Ba2AgCuS4 (P4/mmm)

This crystal was modelled from Sr2AgCuO4 (C2/m; itself a constructed crystal) by replacing O by S, then replacing Sr by Ba.

Method
r2SCAN: meta-GGA DFT (our DFT code), gave the structure
HSE06: hybrid DFT (our DFT code), relaxed for itself
PBEsol: plane-wave DFT (our DFT code), relaxed for itself

Computing times, on virtual CPUs of a shared AMD EPYC server
Method | k-points | One run
r2SCAN (our DFT code) | 6×6×9 | 2.2 min on 1 CPU
PBEsol (our DFT code) | 6×6×9 | 61 s on 1 CPU
r2SCAN-L (VASP) | 6×6×9 | not given
r2SCAN+rVV10 (VASP) | 6×6×9 | not given
HSE06 (our DFT code) | 6×6×9 | 70 s on 8 CPUs
One run is the wall time to compute the 8-atom cell from scratch, at fixed geometry with those k-points, plus any analysis of its bands, orbitals and charges, which differs between methods.

An atom moved by 1.2 Å as the cell relaxed, so its bonds may not be those that it was built with. The cell's proportions changed by 36% as it relaxed. The formation energy's elemental references include the S8 molecule. HSE06 tends to make a metal's bands too wide and its moments too large, so a GGA is often nearer to measurement. The density of states is a broadened average over interpolated bands, and can be 20% or more from the value at the Fermi level itself.

Properties
Formation energy (eV/atom): r2SCAN gives −1.270, HSE06 gives −1.153, PBEsol gives −1.110
Volume per atom (Å³): r2SCAN gives 25.25, HSE06 gives 25.16, PBEsol gives 24.16
Bulk modulus (GPa): HSE06 gives 52, PBEsol gives 57
Density of states at E_F (states/eV per atom): r2SCAN gives 0.34, HSE06 gives 0.26, PBEsol gives 0.34

It has no band gap in r2SCAN, and the states at the Fermi level are mainly S p. It has none in HSE06 either. r2SCAN+SOC in our DFT code has no result, as its electronic state failed the program's own checks.

Stability
At 0 K, r2SCAN finds no imaginary vibration at the zone centre.

Structure
The crystal is tetragonal (P4/mmm). Its primitive cell in extended XYZ format, in Å:
8
Lattice="4.859 -4.859 0.0429 4.859 4.859 0.0429 -0.0377 0 4.2775" pbc="T T T"
S 4.859 -2.317 0.043
S 4.859 2.317 0.043
S 2.542 0 0.023
S 7.139 0 4.341
Cu 4.859 0 0.043
Ba 2.411 2.43 2.16
Ba 2.411 -2.43 2.16
Ag 0 0 0